Relaxed structures from a DFT study of the reaction N-H* + SiH2Cl2 → N-SiH2Cl* + HCl (first ligand exchange) on β-Si3N4(0001) with 6.0 NH2 and 6.0 NH per nm²

They can include metastable forms and reference structures, such as a clean host or a free molecule. Learned potentials proposed many of the starting structures, and made any amorphous part.

A slab (ClH46N69Si46), relaxed in r2SCAN+rVV10 with the first 60 atoms held:
162
Lattice="13.1581 0 0 -6.5791 11.3953 0 0 0 25" pbc="T T F"
H 10.907 0.976 6
H 6.859 1.361 6
H 1.971 1.461 6
H 4.328 4.775 6
H 0.28 5.159 6
H 8.55 5.26 6
H -2.251 8.573 6
H 6.859 8.958 6
H 1.971 9.058 6
H 4.546 1.866 6.36
H -0.657 2.727 6.36
H 9.269 3.005 6.359
H -2.033 5.664 6.36
H 5.922 6.525 6.36
H 2.689 6.803 6.359
H 4.546 9.463 6.36
H -0.657 10.323 6.36
H -3.89 10.602 6.359
N 8.772 0 7.197
Si 10.487 0.212 7.197
Si 7.731 1.379 7.197
Si 1.52 2.207 7.197
N -0.203 2.392 7.197
N 4.609 2.426 7.197
N 8.752 2.779 7.197
N 2.193 3.798 7.197
Si 3.908 4.011 7.197
Si 1.152 5.177 7.197
Si 8.099 6.006 7.197
N -1.97 6.225 7.197
N 6.376 6.191 7.197
N 2.173 6.577 7.197
N -4.386 7.597 7.197
Si -2.672 7.809 7.197
Si 7.731 8.975 7.197
Si 1.52 9.804 7.197
N -0.203 9.989 7.197
N 4.609 10.023 7.197
N -4.406 10.375 7.197
N 4.386 0 8.649
N 10.985 1.02 8.649
N 1.97 1.372 8.649
N 6.783 1.406 8.649
Si 5.059 1.591 8.649
Si -1.152 2.42 8.649
Si 9.251 3.586 8.649
N -2.193 3.799 8.649
N 4.406 4.818 8.649
N 0.203 5.205 8.649
N 8.549 5.171 8.649
Si -1.52 5.389 8.649
Si 5.427 6.218 8.649
Si 2.672 7.384 8.649
N 4.386 7.597 8.649
N -2.173 8.617 8.649
N 1.97 8.969 8.649
N 6.782 9.003 8.649
Si 5.059 9.188 8.649
Si -1.152 10.017 8.649
Si -3.908 11.183 8.649
Si 10.492 0.201 10.103
Si 7.738 1.391 10.104
Si 1.505 2.207 10.102
N -0.22 2.391 10.095
N 4.619 2.413 10.095
N 8.761 2.792 10.094
N 2.193 3.798 10.131
Si 3.914 3.998 10.101
Si 1.159 5.188 10.102
Si 8.086 6.007 10.102
N -1.962 6.212 10.094
N 6.361 6.191 10.094
N 2.182 6.59 10.094
N -4.386 7.597 10.131
Si -2.665 7.797 10.103
Si 7.739 8.987 10.102
Si 1.504 9.804 10.101
N -0.219 9.988 10.095
N 4.616 10.01 10.095
N -4.399 10.389 10.094
N 2.192 11.394 10.135
N 4.385 0.001 11.646
N 10.988 1.002 11.557
N 1.951 1.377 11.556
N 6.798 1.42 11.558
Si 5.078 1.586 11.556
Si -1.164 2.409 11.557
Si 9.246 3.601 11.556
N -2.193 3.799 11.648
N 4.41 4.803 11.555
N 0.216 5.223 11.557
N 8.532 5.175 11.556
Si -1.506 5.387 11.557
Si 5.419 6.206 11.556
Si 2.672 7.398 11.552
N -2.169 8.6 11.557
N 1.949 8.97 11.558
N 6.795 9.017 11.556
Si 5.077 9.186 11.555
Si -1.167 10.006 11.555
Si -3.913 11.2 11.556
N 4.388 7.598 11.651
N -0.155 2.423 12.935
N 4.563 2.453 12.935
N 8.752 2.725 12.936
N 6.424 6.219 12.937
N -2.017 6.253 12.938
N 2.193 6.511 12.94
N -0.16 10.024 12.934
N 4.56 10.056 12.935
N -4.405 10.323 12.938
Si 10.475 0.236 13.027
Si 7.717 1.369 13.032
Si 1.538 2.207 13.021
Si 3.899 4.021 13.016
Si 1.143 5.154 13.019
Si 8.119 6.007 13.021
Si -2.68 7.827 13.024
Si 7.725 8.96 13.019
Si 1.529 9.819 13.009
N 8.77 0 13.202
N 2.194 3.797 13.182
N -4.386 7.597 13.183
H 4.161 1.82 13.625
H 9.501 2.692 13.626
H -0.498 3.093 13.622
H -2.428 5.62 13.623
H 2.986 6.395 13.576
H 6.083 6.893 13.621
H 4.204 9.417 13.64
H -3.647 10.277 13.618
H -0.509 10.688 13.625
H 1.832 7.901 14.226
N 10.918 1.144 14.422
N 6.718 1.306 14.426
N 2.099 1.378 14.428
N 4.334 4.935 14.419
N 0.146 5.101 14.427
N 8.679 5.176 14.427
N -2.25 8.73 14.429
N 1.997 8.898 14.404
N 6.724 8.896 14.43
H 1.796 0.425 14.565
H 11.895 1.354 14.563
H 6.051 2.042 14.595
H 8.362 4.229 14.575
H 5.314 5.136 14.558
H -0.523 5.846 14.557
H -1.278 8.944 14.601
H 6.098 9.673 14.588
H 7.116 0.938 15.278
H 10.467 0.857 15.279
H 2.047 1.911 15.284
H 3.897 4.622 15.275
H 0.639 4.894 15.284
H 8.645 5.716 15.28
H -2.715 8.447 15.28
H 7.223 8.657 15.276
Si 2.168 9.334 16.022
H 3.157 10.416 16.216
H 2.521 8.143 16.825
Cl 0.422 10.091 16.879

A slab (ClH46N69Si46), relaxed in r2SCAN+rVV10 with the first 60 atoms held:
162
Lattice="13.1581 0 0 -6.5791 11.3953 0 0 0 25" pbc="T T F"
H 10.907 0.976 6
H 6.859 1.361 6
H 1.971 1.461 6
H 4.328 4.775 6
H 0.28 5.159 6
H 8.55 5.26 6
H -2.251 8.573 6
H 6.859 8.958 6
H 1.971 9.058 6
H 4.546 1.866 6.36
H -0.657 2.727 6.36
H 9.268 3.005 6.359
H -2.033 5.664 6.36
H 5.922 6.525 6.36
H 2.69 6.803 6.359
H 4.546 9.463 6.36
H -0.657 10.323 6.36
H -3.89 10.602 6.359
N 8.772 0 7.197
Si 10.487 0.212 7.197
Si 7.731 1.378 7.197
Si 1.52 2.207 7.197
N -0.203 2.392 7.197
N 4.609 2.426 7.197
N 8.752 2.779 7.197
N 2.193 3.798 7.197
Si 3.908 4.011 7.197
Si 1.152 5.177 7.197
Si 8.099 6.006 7.197
N -1.97 6.225 7.197
N 6.376 6.19 7.197
N 2.173 6.577 7.197
N -4.386 7.597 7.197
Si -2.672 7.809 7.197
Si 7.731 8.975 7.197
Si 1.52 9.804 7.197
N -0.203 9.989 7.197
N 4.609 10.023 7.197
N -4.406 10.375 7.197
N 4.386 0 8.649
N 10.985 1.02 8.649
N 1.97 1.372 8.649
N 6.782 1.406 8.649
Si 5.059 1.591 8.649
Si -1.152 2.42 8.649
Si 9.251 3.586 8.649
N -2.193 3.798 8.649
N 4.406 4.818 8.649
N 0.203 5.205 8.649
N 8.549 5.171 8.649
Si -1.52 5.39 8.649
Si 5.427 6.218 8.649
Si 2.672 7.384 8.649
N 4.386 7.597 8.649
N -2.173 8.617 8.649
N 1.97 8.969 8.649
N 6.782 9.003 8.649
Si 5.059 9.188 8.649
Si -1.152 10.017 8.649
Si -3.908 11.183 8.649
Si 10.492 0.201 10.103
Si 7.737 1.391 10.104
Si 1.505 2.208 10.102
N -0.22 2.392 10.095
N 4.618 2.413 10.095
N 8.761 2.792 10.094
N 2.192 3.799 10.132
Si 3.914 3.998 10.102
Si 1.158 5.188 10.102
Si 8.086 6.007 10.102
N -1.962 6.212 10.095
N 6.361 6.19 10.094
N 2.182 6.59 10.094
N -4.386 7.597 10.13
Si -2.665 7.798 10.103
Si 7.739 8.987 10.102
Si 1.504 9.804 10.101
N -0.22 9.988 10.095
N 4.616 10.01 10.095
N -4.399 10.39 10.095
N 2.192 11.394 10.134
N 4.384 0.001 11.646
N 10.987 1.002 11.558
N 1.951 1.377 11.556
N 6.797 1.42 11.559
Si 5.078 1.586 11.557
Si -1.164 2.409 11.557
Si 9.246 3.602 11.557
N -2.193 3.799 11.649
N 4.41 4.803 11.555
N 0.216 5.223 11.557
N 8.532 5.176 11.556
Si -1.506 5.387 11.558
Si 5.419 6.206 11.556
Si 2.672 7.398 11.552
N -2.169 8.6 11.557
N 1.949 8.97 11.558
N 6.795 9.017 11.556
Si 5.077 9.186 11.555
Si -1.167 10.006 11.555
Si -3.913 11.2 11.556
N 4.389 7.598 11.651
N -0.155 2.424 12.936
N 4.563 2.453 12.936
N 8.752 2.725 12.936
N 6.424 6.218 12.938
N -2.016 6.254 12.938
N 2.194 6.512 12.941
N -0.161 10.023 12.935
N 4.559 10.056 12.934
N -4.406 10.324 12.938
Si 10.475 0.235 13.026
Si 7.717 1.369 13.032
Si 1.538 2.208 13.021
Si 3.899 4.021 13.017
Si 1.143 5.156 13.019
Si 8.119 6.007 13.021
Si -2.68 7.828 13.025
Si 7.724 8.96 13.019
Si 1.529 9.82 13.009
N 8.769 0.001 13.2
N 2.194 3.798 13.182
N -4.387 7.598 13.183
H 4.158 1.82 13.625
H 9.5 2.694 13.627
H -0.499 3.094 13.622
H -2.427 5.621 13.624
H 2.987 6.396 13.576
H 6.081 6.891 13.622
H 4.212 9.417 13.643
H -3.648 10.277 13.619
H -0.51 10.685 13.627
H 1.834 7.906 14.233
N 10.92 1.141 14.424
N 6.719 1.304 14.427
N 2.1 1.379 14.427
N 4.333 4.935 14.42
N 0.146 5.101 14.427
N 8.678 5.176 14.428
N -2.25 8.731 14.43
N 1.995 8.903 14.409
N 6.722 8.898 14.43
H 1.797 0.426 14.565
H 11.897 1.35 14.562
H 6.049 2.038 14.596
H 8.36 4.23 14.578
H 5.313 5.135 14.56
H -0.52 5.848 14.561
H -1.28 8.944 14.604
H 6.102 9.68 14.588
H 10.472 0.85 15.28
H 7.123 0.943 15.279
H 2.049 1.912 15.284
H 3.894 4.624 15.275
H 0.639 4.89 15.284
H 8.647 5.717 15.28
H -2.716 8.447 15.28
H 7.22 8.657 15.275
Si 2.116 9.351 16.029
H 3.042 10.486 16.231
H 2.523 8.186 16.843
Cl 0.318 10.013 16.859

A slab (ClH46N69Si46), relaxed in r2SCAN+rVV10 with the first 60 atoms held:
162
Lattice="13.1581 0 0 -6.5791 11.3953 0 0 0 25" pbc="T T F"
H 10.907 0.976 6
H 6.859 1.361 6
H 1.971 1.461 6
H 4.328 4.775 6
H 0.28 5.159 6
H 8.55 5.26 6
H -2.251 8.573 6
H 6.859 8.958 6
H 1.971 9.058 6
H 4.546 1.866 6.36
H -0.657 2.727 6.36
H 9.269 3.005 6.359
H -2.033 5.664 6.36
H 5.922 6.525 6.36
H 2.689 6.803 6.359
H 4.546 9.463 6.36
H -0.657 10.323 6.36
H -3.89 10.602 6.359
N 8.772 0 7.197
Si 10.487 0.212 7.197
Si 7.731 1.379 7.197
Si 1.52 2.207 7.197
N -0.203 2.392 7.197
N 4.609 2.426 7.197
N 8.752 2.779 7.197
N 2.193 3.798 7.197
Si 3.908 4.011 7.197
Si 1.152 5.177 7.197
Si 8.099 6.006 7.197
N -1.97 6.225 7.197
N 6.376 6.191 7.197
N 2.173 6.577 7.197
N -4.386 7.597 7.197
Si -2.672 7.809 7.197
Si 7.731 8.975 7.197
Si 1.52 9.804 7.197
N -0.203 9.989 7.197
N 4.609 10.023 7.197
N -4.406 10.375 7.197
N 4.386 0 8.649
N 10.985 1.02 8.649
N 1.97 1.372 8.649
N 6.783 1.406 8.649
Si 5.059 1.591 8.649
Si -1.152 2.42 8.649
Si 9.251 3.586 8.649
N -2.193 3.799 8.649
N 4.406 4.818 8.649
N 0.203 5.205 8.649
N 8.549 5.171 8.649
Si -1.52 5.389 8.649
Si 5.427 6.218 8.649
Si 2.672 7.384 8.649
N 4.386 7.597 8.649
N -2.173 8.617 8.649
N 1.97 8.969 8.649
N 6.782 9.003 8.649
Si 5.059 9.188 8.649
Si -1.152 10.017 8.649
Si -3.908 11.183 8.649
Si 10.492 0.201 10.103
Si 7.738 1.391 10.104
Si 1.506 2.208 10.102
N -0.22 2.391 10.095
N 4.62 2.414 10.095
N 8.76 2.792 10.094
N 2.193 3.799 10.13
Si 3.914 3.999 10.102
Si 1.159 5.189 10.102
Si 8.086 6.006 10.102
N -1.962 6.211 10.094
N 6.361 6.19 10.094
N 2.182 6.59 10.094
N -4.385 7.597 10.129
Si -2.664 7.797 10.102
Si 7.74 8.987 10.101
Si 1.504 9.803 10.101
N -0.22 9.989 10.093
N 4.617 10.011 10.095
N -4.399 10.39 10.094
N 2.192 11.393 10.136
N 4.383 0.003 11.645
N 10.988 1.002 11.558
N 1.951 1.377 11.556
N 6.797 1.419 11.559
Si 5.077 1.588 11.557
Si -1.163 2.409 11.557
Si 9.246 3.602 11.556
N -2.193 3.799 11.648
N 4.411 4.802 11.555
N 0.216 5.223 11.557
N 8.531 5.175 11.556
Si -1.505 5.386 11.557
Si 5.419 6.205 11.556
Si 2.672 7.398 11.554
N -2.17 8.601 11.556
N 1.948 8.97 11.557
N 6.797 9.016 11.556
Si 5.079 9.185 11.553
Si -1.169 10.008 11.552
Si -3.914 11.201 11.556
N 4.389 7.598 11.65
N -0.155 2.424 12.937
N 4.566 2.453 12.938
N 8.753 2.723 12.937
N 6.424 6.218 12.937
N -2.019 6.252 12.936
N 2.192 6.514 12.942
N -0.161 10.03 12.929
N 4.565 10.056 12.932
N -4.407 10.324 12.938
Si 10.479 0.234 13.026
Si 7.719 1.366 13.029
Si 1.539 2.21 13.021
Si 3.9 4.023 13.019
Si 1.143 5.158 13.021
Si 8.119 6.007 13.021
Si -2.681 7.826 13.022
Si 7.724 8.961 13.021
Si 1.526 9.815 13.011
N 2.195 3.799 13.18
N -4.386 7.598 13.184
N 2.194 11.393 13.208
H 4.156 1.821 13.625
H 9.504 2.69 13.625
H -0.496 3.096 13.623
H -2.427 5.62 13.624
H 2.984 6.401 13.58
H 6.081 6.891 13.621
H 4.235 9.416 13.646
H -3.652 10.284 13.623
H -0.508 10.694 13.62
H 1.853 7.917 14.291
N 10.923 1.138 14.425
N 6.721 1.297 14.432
N 2.101 1.381 14.428
N 4.33 4.938 14.419
N 0.145 5.1 14.428
N 8.679 5.176 14.427
N -2.236 8.727 14.427
N 1.98 8.922 14.419
N 6.722 8.895 14.43
H 1.79 0.432 14.572
H 11.901 1.349 14.56
H 6.058 2.041 14.589
H 8.361 4.229 14.573
H 5.307 5.145 14.572
H -0.516 5.854 14.552
H -1.254 8.916 14.57
H 6.101 9.672 14.602
H 10.482 0.849 15.286
H 7.187 1.017 15.283
H 2.053 1.92 15.281
H 3.869 4.66 15.274
H 0.653 4.925 15.285
H 8.641 5.715 15.281
H -2.674 8.412 15.281
H 7.213 8.633 15.274
Si 2.354 9.48 15.968
H 3.772 9.889 16.146
H 1.499 10.607 16.419
Cl 2.06 7.921 17.296
